Relaxed structures: amorphous SiO2/HfO2 with an oxide layer of 50% Tc and 50% Y

Each slab has the added oxide between SiO2 below and HfO2 above. Learned potentials melted, quenched and relaxed it. DFT then relaxed only its middle, for up to 12 steps.

A slab (Hf24O116Si24Tc4Y4), relaxed in r2SCAN:
172
Lattice="10.5 0 0 0 10.5 0 0 0 31" pbc="T T F"
O 1.498 8.148 5.275
O 4.139 8.991 5.404
O 9.318 9.075 5.377
O 6.758 9.815 5.644
O 3.448 6.298 5.695
Si 2.994 7.885 5.878
Si 0.307 8.926 6.066
O 0.81 10.486 6.169
Si 5.265 9.789 6.33
Si 8.231 9.89 6.303
O 5.073 0.924 6.505
O 8.931 0.849 6.694
O 4.364 3.748 6.735
O 0.397 2.699 6.947
Si 3.603 5.219 6.955
Si 0.012 1.104 7.057
Si 4.455 2.186 7.342
O 2.082 4.79 7.386
O 2.952 1.601 7.54
O 2.825 8.132 7.485
O 10.45 8.149 7.484
O 5.263 8.869 7.708
O 8.076 9.159 7.736
Si 1.056 3.74 8.056
O 4.382 6.175 8.063
O 8.307 6.559 8.155
Si 4.171 7.804 8.344
Si 9.045 8.014 8.314
O 0.596 0.721 8.556
O 5.297 2.321 8.741
Si 2.056 1.378 8.873
O 6.665 4.502 8.856
O 10.365 4.466 8.862
O 1.791 2.919 9.29
Si 7.562 5.751 9.368
Si 5.699 3.483 9.76
O 3.998 8.356 9.843
O 9.414 8.399 9.837
O 2.841 0.388 9.886
O 4.515 4.447 10.299
Si 9.825 4.168 10.356
O 6.662 6.782 10.357
O 9.17 2.7 10.47
O 8.604 5.253 10.505
Si 3.791 9.784 10.641
O 5.23 0.001 10.878
O 6.159 2.602 11.024
O 0.491 6.838 11.179
Si 10.014 8.089 11.299
O 0.4 4.338 11.523
O 7.777 0.759 11.572
Si 6.162 1.076 11.697
Si 4.066 4.841 11.804
O 2.686 5.653 11.797
Si 8.759 2.009 11.886
O 3.041 9.263 11.97
O 8.575 7.724 12.069
O 0.331 9.235 12.077
Si 1.095 5.681 12.165
Tc 6.946 6.88 12.21
O 5.246 5.771 12.495
O 10.087 1.541 12.63
O 3.877 3.474 12.663
O 8.075 3.121 12.861
Si 1.742 9.488 12.915
O 6.156 8.116 12.976
O 5.795 1.05 13.229
O 1.818 0.554 13.294
O 7.635 5.694 13.345
O 0.736 5.878 13.679
Si 0.713 1.615 13.759
O 1.486 3.069 13.845
Si 3.115 3.294 14.097
Si 7.851 4.162 14.073
O 1.812 8.635 14.264
O 6.413 3.908 14.767
O 3.146 4.728 14.841
O 3.659 2.119 15.002
O 9.107 4.353 14.996
Y 4.945 5.914 15.044
O 0.122 1.401 15.221
Y 5.694 1.778 15.181
Y 0.703 4.673 15.489
O 6.99 6.69 15.891
O 3.741 7.299 16.177
Hf 1.854 8.177 16.211
O 6.163 0.212 16.653
O 1.37 6.354 16.69
O 0.496 9.504 16.991
Hf 0.414 1.018 17.143
O 5.244 5.24 17.166
Tc 7.877 6.246 17.314
O 9.45 6.897 17.271
O 5.476 2.686 17.387
O 7.903 8.985 17.448
O 0.241 3.319 17.473
O 8.123 4.504 17.467
O 3.143 4.19 17.685
Hf 3.183 6.258 18.008
O 1.994 1.554 18.106
O 9.22 1.247 18.16
Tc 6.585 9.932 18.187
O 2.489 8.217 18.265
Tc 5.04 3.948 18.443
O 5.361 8.84 18.52
Hf 9.045 3.106 18.725
O 7.209 6.727 18.774
Y 9.62 8.761 18.928
Hf 1.844 3.309 19.061
O 6.354 0.905 19.202
O 6.57 4.029 19.409
O 4.565 5.763 19.415
O 2.006 5.516 19.577
O 4.008 3.148 19.725
O 3.768 0.229 19.837
O 7.772 9.621 19.805
O 0.62 10.143 19.783
O 10.463 3.885 19.905
Hf 2.529 9.281 19.987
O 10.291 7.21 20.23
O 8.325 2.416 20.569
O 1.901 2.227 20.888
O 3.264 7.793 21.021
Hf 7.26 0.63 21.144
Hf 0.239 5.58 21.09
Hf 3.685 5.944 21.252
Hf 0.474 0.859 21.384
Hf 4.044 1.385 21.354
Hf 7.107 3.93 21.434
O 5.854 2.347 21.516
O 8.91 4.894 21.824
O 9.117 0.068 21.862
O 2.029 5.043 21.946
O 5.495 5.054 21.858
O 2.068 10.287 21.886
O 5.49 10.399 21.867
O 0.289 1.079 23.498
O 3.774 1.071 23.493
O 7.294 1.073 23.498
O 0.29 6.328 23.493
O 3.79 6.324 23.496
O 7.272 6.327 23.498
O 0.284 3.805 23.696
O 3.783 3.795 23.679
O 7.279 3.801 23.686
O 3.787 9.047 23.687
O 0.289 9.051 23.685
O 7.29 9.051 23.695
Hf 2.037 4.918 23.977
Hf 5.529 4.92 23.981
Hf 9.031 4.916 23.978
Hf 2.038 10.168 23.979
Hf 5.537 10.162 23.977
Hf 9.041 10.17 23.984
Hf 0.285 2.332 25.082
Hf 3.781 2.331 25.074
Hf 7.282 2.334 25.076
Hf 0.289 7.584 25.076
Hf 3.786 7.58 25.08
Hf 7.285 7.58 25.082
O 5.532 1.04 25.44
O 2.038 6.291 25.448
O 9.034 6.291 25.444
O 2.033 1.04 25.454
O 9.039 1.042 25.456
O 2.038 3.482 25.505
O 5.529 3.481 25.505
O 9.027 3.481 25.504
O 5.531 6.288 25.459
O 2.036 8.733 25.506
O 5.536 8.73 25.507
O 9.041 8.73 25.508

A slab (Hf24O116Si24Tc4Y4), relaxed in r2SCAN:
172
Lattice="10.5 0 0 0 10.5 0 0 0 31" pbc="T T F"
O 9.98 6.447 5.307
O 8.835 9.25 5.328
O 8.344 1.584 5.735
O 1.002 4.284 5.654
Si 9.176 7.733 5.946
O 8.813 4.104 6.049
O 4.013 0.08 6.109
O 3.7 4.014 6.071
Si 10.143 5.045 6.148
O 7.734 7.048 6.138
O 5.351 8.254 6.102
O 2.123 1.965 6.174
Si 8.335 0.041 6.257
O 6.27 3.27 6.319
Si 2.203 3.553 6.479
O 1.362 9.98 6.533
Si 7.845 2.907 6.57
O 6.756 10.362 6.596
O 5.545 5.747 6.689
Si 5.262 9.753 6.725
Si 2.582 0.539 6.761
Si 6.294 7.138 6.819
Si 5.084 4.227 6.887
O 10.095 8.07 7.242
O 9.394 0.018 7.512
Si 0.196 9.522 7.598
O 10.331 5.324 7.75
O 1.98 3.914 8.067
O 7.871 2.614 8.185
O 4.989 9.603 8.312
O 2.798 0.661 8.361
O 6.611 7.559 8.366
O 4.756 4.007 8.457
Si 0.583 4.335 8.797
O 10.26 2.956 8.97
O 0.914 9.46 9.047
Si 6.046 8.823 9.248
Si 8.858 2.433 9.504
Si 2.097 10.396 9.614
O 6.635 10.216 9.934
O 9.203 0.974 10.148
Si 4.81 3.66 10.055
O 4.741 1.95 10.237
O 0.672 5.096 10.214
O 3.063 9.354 10.342
O 5.385 8.022 10.461
O 1.329 0.833 10.678
Si 5.698 0.732 10.85
O 8.434 3.335 10.772
O 6.165 3.985 10.829
O 3.731 4.736 10.76
Si 10.318 0.399 11.191
Si 4.201 8.745 11.281
O 10.075 9.388 11.609
O 6.801 1.51 11.76
Si 0.505 5.122 11.821
Si 7.19 3.197 11.885
O 4.885 10.167 11.862
Si 3.46 5.792 12.018
O 3.613 7.453 12.043
O 0.353 3.625 12.405
O 1.899 5.67 12.419
O 9.742 5.995 12.356
O 10.268 1.118 12.697
O 7.156 5.388 12.882
Si 9.971 2.6 13.248
O 8.378 2.876 13.206
O 5.999 3.259 13.233
O 4.429 5.362 13.223
Si 8.559 6.041 13.503
Si 5.849 4.804 13.736
Y 9.589 9.161 13.68
O 8.166 7.566 13.919
Y 6.778 1.224 14.071
O 8.322 0.018 14.506
O 0.149 2.615 14.796
O 4.915 0.265 14.937
O 8.871 5.345 14.899
O 5.87 5.081 15.322
O 0.261 7.877 15.337
O 2.675 3.914 15.848
O 7.091 2.429 15.901
O 6.252 8.538 15.993
Tc 1.156 3.172 16.21
Y 7.441 6.536 16.187
Tc 5.048 9.721 16.328
O 3.55 9.02 16.599
O 0.308 4.295 17.077
Tc 0.354 8.017 17.065
O 8.163 4.554 17.192
O 0.538 9.667 17.22
O 1.537 1.897 17.257
Y 4.529 4.677 17.315
Tc 7.661 2.964 17.454
O 1.748 7.08 17.517
O 9.248 7.333 17.532
O 5.54 0.195 17.643
O 9.016 1.886 17.626
O 5.724 6.374 17.655
O 5.846 2.964 17.995
O 3.693 5.508 19.186
O 3.659 2.886 19.347
O 3.675 0.369 19.447
O 7.813 3.156 19.377
O 0.361 8.176 19.399
O 0.332 0.397 19.493
O 0.304 5.698 19.516
O 7.435 5.727 19.524
O 3.837 8.043 19.527
O 7.303 8.232 19.489
O 7.298 0.662 19.571
O 0.359 2.893 19.582
Hf 5.368 1.492 19.661
Hf 5.646 6.895 19.668
Hf 2.084 6.817 19.765
Hf 9.096 6.854 19.84
Hf 2.006 1.557 19.865
Hf 9.166 1.563 19.882
Hf 3.81 4.204 20.918
Hf 0.331 4.284 21.011
Hf 7.356 4.319 21.009
Hf 3.791 9.439 20.994
Hf 0.327 9.482 20.997
Hf 7.267 9.568 20.99
O 5.514 5.371 21.065
O 5.479 0.112 21.179
O 2.138 5.37 21.213
O 2.05 0.109 21.318
O 9.081 0.086 21.282
O 5.594 2.829 21.251
O 9.093 5.389 21.328
O 2.037 8.064 21.417
O 5.595 8.113 21.449
O 9.118 8.087 21.435
O 2.126 2.828 21.461
O 9.064 2.841 21.486
O 0.324 3.978 23.105
O 3.823 3.977 23.109
O 7.327 3.981 23.111
O 0.329 9.227 23.118
O 3.838 9.23 23.116
O 7.334 9.232 23.121
O 0.329 1.453 23.3
O 3.829 1.454 23.306
O 7.33 1.458 23.312
O 0.329 6.706 23.304
O 3.829 6.707 23.303
O 7.329 6.708 23.311
Hf 2.078 2.572 23.59
Hf 5.578 2.572 23.597
Hf 9.081 2.573 23.593
Hf 2.08 7.823 23.599
Hf 5.581 7.824 23.603
Hf 9.081 7.826 23.604
Hf 0.327 5.236 24.688
Hf 3.825 5.237 24.69
Hf 7.328 5.238 24.695
Hf 0.331 10.491 24.696
Hf 3.83 10.489 24.698
Hf 7.331 10.49 24.702
O 2.077 1.14 25.121
O 5.577 1.14 25.126
O 9.084 1.141 25.123
O 2.076 3.947 25.059
O 5.576 3.947 25.064
O 9.078 3.948 25.062
O 2.078 6.387 25.119
O 5.575 6.386 25.126
O 9.08 6.388 25.123
O 2.083 9.198 25.067
O 5.581 9.2 25.072
O 9.081 9.199 25.076

A slab (Hf24O116Si24Tc4Y4), relaxed in r2SCAN:
172
Lattice="10.5 0 0 0 10.5 0 0 0 31" pbc="T T F"
O 6.786 10.088 5.355
O 4.285 0.281 5.548
O 1.712 0.873 5.484
O 9.535 0.22 5.561
O 4.627 8.132 5.615
O 7.779 2.079 5.915
O 3.583 2.873 5.907
O 4.343 5.45 5.862
O 2.183 6.984 5.93
Si 5.308 9.598 5.966
Si 8.001 0.454 6.093
Si 3.167 1.306 6.116
O 9.868 6.897 6.239
Si 0.483 0.132 6.295
Si 3.774 6.914 6.326
O 8.024 4.979 6.506
O 0.832 9.074 6.569
Si 4.42 4.039 6.69
Si 0.841 7.464 6.718
Si 7.532 3.424 6.838
O 5.934 3.531 6.897
Si 8.569 6.41 7.129
O 7.524 7.674 7.371
O 5.565 9.463 7.563
O 7.997 10.326 7.622
O 0.487 0.898 7.742
O 3.092 1.121 7.721
O 3.866 6.94 7.971
Si 7.041 9.083 8.124
O 8.294 2.97 8.19
O 3.903 4.361 8.204
O 1.005 6.893 8.242
O 9.058 6.115 8.639
Si 1.804 0.98 8.687
Si 3.947 5.738 9.077
O 9.734 8.569 9.22
Si 10.341 6.959 9.473
Si 8.268 2.24 9.643
O 2.268 10.195 9.598
O 7.31 9.225 9.722
O 9.085 0.808 9.817
O 5.39 6.006 9.772
O 1.483 2.127 9.87
Si 8.872 9.71 9.921
O 6.737 1.839 10.134
O 2.841 5.562 10.216
O 8.992 3.324 10.578
O 0.998 7.629 10.627
O 4.659 0.266 10.812
O 9.885 5.943 10.811
Si 3.103 10.278 10.983
Si 5.986 1.03 11.32
Si 8.881 4.782 11.309
O 7.32 5.168 11.317
Si 5.896 5.902 11.316
Si 1.61 2.261 11.528
O 9.396 9.456 11.524
Si 3.14 5.035 11.73
O 3.079 8.811 11.696
O 2.389 0.886 11.921
O 2.449 3.602 11.911
Si 1.946 7.648 11.866
O 4.726 4.966 12.026
O 5.997 7.322 12.043
O 7.012 10.476 12.126
O 0.328 2.311 12.533
O 2.507 6.297 12.574
O 5.858 1.895 12.718
O 9.308 4.445 12.847
Tc 9.778 8.784 13.088
O 0.966 8.226 13.184
Si 7.109 1.089 13.469
O 8.431 1.978 13.478
Si 9.704 3.021 13.514
O 8.61 7.645 13.514
Y 6.089 8.677 13.595
O 9.607 10.057 14.132
O 4.013 8.323 14.319
O 6.908 0.036 14.643
O 2.663 0.945 14.558
O 6.414 4.037 14.64
O 10.067 3.359 15.055
O 6.562 6.999 15.059
O 4.393 5.632 15.176
Tc 3.544 7.13 15.53
O 1.898 6.808 15.627
Tc 6.47 5.354 15.655
O 0.136 0.84 15.804
Tc 1.837 0.667 15.994
O 8.266 5.338 16.236
O 2.165 9.551 16.518
O 8.096 1.966 16.716
O 9.992 8.598 16.804
Hf 9.21 3.46 16.881
O 4.087 7.696 17.004
Y 8.7 10.408 17.072
O 2.324 1.809 17.181
O 5.86 5.034 17.216
Hf 8.825 7.132 17.309
O 7.381 8.568 17.462
O 0.074 3.332 18.332
O 10.408 6.389 18.274
O 10.382 0.294 18.547
Y 1.135 8.696 18.555
O 7.674 0.136 19.048
O 7.825 3.591 18.965
O 7.891 6.613 19.049
O 5.196 0.011 19.066
O 2.425 6.825 19.062
O 2.358 0.008 19.156
Hf 1.251 1.757 19.224
O 5.251 3.421 19.181
O 2.445 3.542 19.167
O 5.342 6.988 19.197
Hf 6.361 8.814 19.347
Hf 1.246 5.195 19.355
Hf 6.317 1.711 19.513
Hf 6.279 5.197 19.499
O 10.146 8.445 20.161
O 10.256 1.981 20.596
Hf 8.945 3.48 20.649
O 10.154 5.164 20.644
Hf 3.734 7.05 20.638
Hf 3.696 10.412 20.634
Y 9.217 10.468 20.57
Hf 3.777 3.435 20.689
Hf 9.015 6.917 20.685
O 4.896 8.764 20.84
O 4.893 1.671 20.95
O 4.825 5.22 20.919
O 7.617 8.602 20.976
O 2.357 1.753 21.059
O 7.592 1.859 21.078
O 2.299 5.241 21.113
O 7.556 5.173 21.131
O 2.4 8.691 21.104
O 3.482 3.474 22.762
O 8.733 3.47 22.758
O 3.483 6.972 22.761
O 8.732 6.968 22.759
O 3.482 10.471 22.761
O 8.731 10.468 22.759
O 0.954 3.47 22.957
O 6.205 3.469 22.956
O 0.954 6.971 22.956
O 6.203 6.969 22.954
O 0.954 10.472 22.957
O 6.203 10.47 22.954
Hf 2.066 1.721 23.245
Hf 7.316 1.719 23.241
Hf 2.067 5.223 23.245
Hf 7.317 5.219 23.241
Hf 2.068 8.721 23.244
Hf 7.316 8.72 23.242
Hf 4.731 3.469 24.346
Hf 9.979 3.469 24.345
Hf 4.73 6.969 24.345
Hf 9.979 6.969 24.345
Hf 4.73 10.469 24.346
Hf 9.98 10.468 24.346
O 3.433 1.723 24.719
O 8.682 1.722 24.716
O 3.433 5.226 24.721
O 8.683 5.221 24.718
O 3.433 8.722 24.72
O 8.682 8.72 24.717
O 0.625 1.719 24.769
O 5.875 1.719 24.767
O 0.624 5.22 24.767
O 5.875 5.218 24.767
O 0.625 8.72 24.769
O 5.876 8.719 24.765

A slab (Hf24O116Si24Tc4Y4), relaxed in r2SCAN:
172
Lattice="10.5 0 0 0 10.5 0 0 0 31" pbc="T T F"
O 10.209 9.089 5.447
O 7.659 10.104 5.437
O 9.969 1.146 5.534
O 5.078 9.391 5.512
O 5.818 1.536 5.551
O 4.571 6.675 5.628
O 2.568 8.235 5.647
O 1.618 2.688 5.797
Si 6.171 0 6.013
O 4.926 4.071 5.998
O 2.42 5.132 6.038
Si 9.177 10.267 5.967
Si 4.148 8.184 6.101
O 7.561 3.459 6.186
Si 1.2 8.951 6.161
O 1.77 10.483 6.173
Si 0.911 1.338 6.303
Si 6.017 2.934 6.391
Si 4.015 5.354 6.416
Si 1.333 4.062 6.632
O 10.188 4.301 6.638
Si 8.727 3.839 7.276
O 0.701 8.116 7.465
O 6.209 0.022 7.643
O 9.097 10.41 7.607
O 4.386 8.223 7.724
O 0.667 1.459 7.903
O 5.759 2.565 7.962
O 4.184 5.686 8.025
O 8.077 5.046 8.137
O 8.884 2.545 8.249
O 1.819 3.884 8.153
Si 9.695 1.157 8.493
Si 5.887 1.155 8.752
Si 4.749 7.035 8.784
O 6.361 6.863 8.994
Si 0.97 7.788 9
O 1.27 6.216 9.232
O 2.256 8.729 9.35
O 4.495 0.823 9.495
Si 1.56 4.654 9.519
Si 7.335 5.652 9.525
O 7.007 1.257 9.911
O 9.809 0.749 10.023
O 10.353 8.281 10.055
O 0.327 3.975 10.343
O 4.136 7.273 10.268
O 2.898 4.346 10.354
O 6.327 4.711 10.439
O 8.439 6.125 10.644
Si 3.055 8.391 10.714
Si 4.133 0.664 11.063
O 2.902 1.686 11.35
O 3.725 9.66 11.388
Si 6.938 1.357 11.539
Si 9.725 0.692 11.625
Si 3.007 3.303 11.585
Si 0.354 8.407 11.61
O 1.911 7.936 11.762
Si 0.219 3.625 11.94
Si 5.993 4.085 11.916
O 5.469 0.847 11.977
O 4.521 3.447 12.026
O 8.18 0.491 12.096
O 7.085 2.878 12.067
O 0.098 9.921 12.132
O 10.223 2.113 12.203
Si 8.988 6.152 12.194
O 10.097 7.291 12.43
O 1.746 3.711 12.533
O 9.691 4.708 12.556
O 5.944 4.971 13.244
O 7.962 6.536 13.344
O 3.781 10.438 14.692
O 0.434 3.477 14.822
Hf 6.886 5.709 14.767
O 7.038 9.332 14.927
O 0.057 0.556 14.977
O 2.935 2.483 15.154
O 5.619 1.948 15.385
O 8.837 5.089 15.519
Tc 4.01 1.296 15.641
O 5.95 7.073 15.771
Tc 10.428 4.569 15.964
O 1.097 5.849 16.084
O 6.259 4.5 16.344
O 0.389 8.741 16.499
Tc 0.51 10.465 16.466
Tc 6.714 9.13 16.558
O 2.155 0.408 16.84
O 5.058 9.204 16.959
O 7.309 0.132 17.255
Hf 6.006 2.818 17.389
O 7.721 7.934 17.445
O 4.321 1.369 17.455
O 10.433 3.684 17.46
Y 5.31 6.153 17.648
O 10.02 0.604 17.708
O 7.935 2.937 17.858
Y 1.109 7.14 18.006
O 9.546 6.132 18.109
O 4.48 3.988 18.209
O 3.314 6.986 18.25
Hf 8.907 4.32 18.923
O 7.145 5.468 19.217
Y 3.18 0.61 19.276
Y 8.311 0.879 19.257
O 6.268 1.811 19.267
O 1.474 5.355 19.34
O 1.742 2.313 19.358
Hf 8.336 7.279 19.415
O 2.026 9.125 19.405
O 5.735 7.455 19.48
Hf 3.04 3.99 19.628
O 7.811 9.237 19.731
O 9.466 2.767 20.135
O 10.297 7.748 20.064
Hf 3.669 7.773 20.089
O 4.53 9.702 20.199
O 4.098 5.464 20.489
O 3.992 2.438 20.605
O 10.06 0.298 20.657
O 9.307 5.44 20.653
Hf 0.632 2.084 20.996
Hf 6.236 9.079 21.04
Hf 0.784 9.297 21.012
Hf 5.861 2.254 21.121
Hf 0.642 5.819 21.085
Hf 5.97 5.889 21.06
O 1.986 0.466 21.5
O 6.961 0.528 21.534
O 1.647 3.975 21.512
O 6.767 3.976 21.505
O 7.451 7.354 21.501
O 1.976 7.463 21.513
O 4.855 7.566 21.729
O 0.735 2.215 23.199
O 5.986 2.218 23.203
O 0.741 5.718 23.201
O 5.989 5.716 23.202
O 0.738 9.22 23.202
O 5.989 9.219 23.203
O 3.264 2.217 23.401
O 8.514 2.216 23.398
O 3.268 5.716 23.4
O 8.517 5.717 23.396
O 3.267 9.217 23.399
O 8.515 9.217 23.406
Hf 2.153 0.466 23.684
Hf 7.404 0.467 23.688
Hf 2.154 3.967 23.686
Hf 7.403 3.967 23.685
Hf 2.155 7.467 23.685
Hf 7.404 7.466 23.687
Hf 4.739 2.216 24.79
Hf 9.99 2.215 24.786
Hf 4.741 5.715 24.789
Hf 9.99 5.715 24.787
Hf 4.741 9.217 24.788
Hf 9.993 9.216 24.79
O 0.788 0.468 25.159
O 3.595 0.467 25.212
O 6.037 0.468 25.161
O 8.847 0.469 25.214
O 0.786 3.966 25.157
O 3.594 3.967 25.214
O 6.036 3.966 25.159
O 8.845 3.967 25.209
O 0.788 7.468 25.158
O 3.597 7.467 25.211
O 6.037 7.465 25.16
O 8.846 7.464 25.213

A slab (Hf24O116Si24Tc4Y4), relaxed in r2SCAN:
172
Lattice="10.5 0 0 0 10.5 0 0 0 31" pbc="T T F"
O 7.376 3.233 5.035
O 6.539 0.26 5.443
Si 7.037 1.801 5.82
O 9.09 5.178 5.935
O 6.461 5.6 5.989
Si 7.638 4.477 6.076
O 8.537 1.467 6.348
O 4.227 7.091 6.449
O 10.352 9.984 6.404
O 6.605 8.215 6.507
O 0.634 2.072 6.628
O 5.668 2.308 6.56
O 10.481 7.232 6.663
Si 6.073 9.755 6.659
Si 5.798 6.813 6.818
O 4.453 9.65 6.796
Si 9.944 0.983 6.934
O 2.06 8.692 6.93
O 3.15 3.108 7.025
O 0.946 4.693 7.037
Si 10.15 5.696 7.06
Si 0.469 8.68 7.18
Si 3.575 8.362 7.266
Si 1.544 3.213 7.366
O 7.687 3.846 7.574
Si 4.573 2.698 7.686
O 6.627 10.364 8.075
O 5.784 6.479 8.425
O 9.738 0.863 8.535
O 4.537 1.378 8.642
O 5.279 3.87 8.6
O 9.519 5.755 8.554
O 0.088 8.867 8.762
O 3.736 7.984 8.855
O 1.504 2.949 8.954
Si 6.876 3.673 8.958
Si 5.978 0.838 9.207
O 6.972 2.125 9.438
Si 10.396 10.276 9.547
Si 4.785 6.983 9.601
O 1.365 0.408 9.932
O 7.482 4.736 9.993
Si 8.891 5.57 10.03
Si 1.377 2.007 10.254
O 3.96 5.87 10.444
O 5.922 0.078 10.609
O 5.708 7.742 10.689
O 8.659 6.969 10.808
O 9.485 10.133 10.84
O 9.896 4.718 10.931
O 0.018 2.317 11.055
O 2.614 2.275 11.293
Si 10.106 3.576 12.034
Si 3.502 5.882 12.023
Si 6.141 0.155 12.217
O 2.085 6.565 12.236
Si 5.714 7.743 12.306
Si 8.684 7.19 12.431
Si 9.26 10.156 12.446
O 3.59 4.357 12.612
O 7.68 0.019 12.655
Si 2.504 3.184 12.664
O 5.304 9.274 12.741
O 1.039 3.889 12.844
O 9.513 8.569 12.838
O 5.204 1.249 12.874
O 4.624 6.719 12.867
O 7.155 7.411 12.907
O 9.195 3.119 13.237
O 9.522 6.129 13.242
Y 3.404 0.214 13.297
O 10.252 0.504 13.341
Y 0.855 7.095 13.831
O 2.453 2.101 13.864
O 1.788 9.134 14.185
Y 0.139 2.16 14.575
O 2.496 6.234 15.287
O 3.483 10.425 15.464
Si 1.999 9.763 15.658
O 10.297 5.952 15.806
O 5.133 1.844 15.906
O 0.959 0.486 16.116
O 8.086 7.548 16.242
O 1.744 3.774 16.339
O 4.385 4.529 16.323
O 9.032 2.367 16.407
O 5.613 9.514 16.438
Tc 2.825 5.083 16.527
Tc 4.878 0.539 16.912
Tc 9.003 6.26 16.886
O 1.819 8.787 16.932
O 8.01 4.904 17.029
O 9.475 9.322 17.771
Y 7.359 9.138 17.924
O 3.509 0.702 17.998
Hf 0.66 10.061 17.994
O 6.211 0.772 18.125
Tc 9.206 2.645 18.102
O 2.739 5.832 18.13
O 10.128 4.021 18.369
O 9.767 6.672 18.415
O 10.172 1.346 18.639
O 6.816 7.327 18.818
O 7.804 2.631 19.159
O 1.509 10.016 19.871
O 7.844 10.168 19.922
O 1.675 2.27 19.962
O 4.706 2.241 20.082
O 4.827 4.923 20.061
Hf 6.41 1.104 20.243
O 1.224 4.874 20.192
O 4.866 10.203 20.164
O 8.246 5.335 20.312
Hf 3.004 5.95 20.251
Hf 3.085 1.027 20.397
Hf 10.178 6.171 20.442
Hf 6.35 6.317 20.39
O 4.385 7.371 20.722
O 1.575 7.293 20.855
O 9.713 8.009 21.088
O 9.877 2.703 21.521
O 6.693 2.573 21.628
Hf 1.268 3.372 21.566
O 6.736 7.894 21.642
Hf 1.076 9.097 21.594
Hf 4.792 3.603 21.657
Hf 8.3 3.833 21.716
Hf 4.931 8.995 21.703
Hf 8.276 9.285 21.65
O 3.088 2.312 22.038
O 3.078 4.944 22.04
O 2.984 10.009 22.045
O 6.496 10.436 22.14
O 6.411 5.051 22.178
O 9.993 5.202 22.195
O 10.013 10.282 22.179
O 1.261 3.877 23.798
O 4.755 3.877 23.797
O 8.258 3.882 23.792
O 1.255 9.128 23.794
O 4.764 9.129 23.793
O 8.254 9.13 23.795
O 1.257 1.153 23.994
O 4.76 1.153 23.988
O 8.258 1.158 23.979
O 1.26 6.402 23.99
O 4.758 6.405 23.986
O 8.257 6.405 23.987
Hf 3.007 0.04 24.277
Hf 6.51 0.037 24.277
Hf 10.005 0.04 24.278
Hf 3.009 5.288 24.282
Hf 6.507 5.289 24.277
Hf 10.008 5.291 24.277
Hf 1.258 2.626 25.382
Hf 4.76 2.622 25.379
Hf 8.258 2.624 25.374
Hf 1.258 7.874 25.378
Hf 4.759 7.874 25.377
Hf 8.257 7.875 25.379
O 6.506 3.915 25.748
O 10.006 3.918 25.749
O 3.008 9.167 25.746
O 10.003 9.167 25.75
O 3.01 1.475 25.805
O 6.512 1.473 25.802
O 10.003 1.476 25.805
O 3.007 3.916 25.756
O 3.01 6.726 25.805
O 6.506 6.724 25.804
O 10.008 6.726 25.803
O 6.507 9.166 25.753
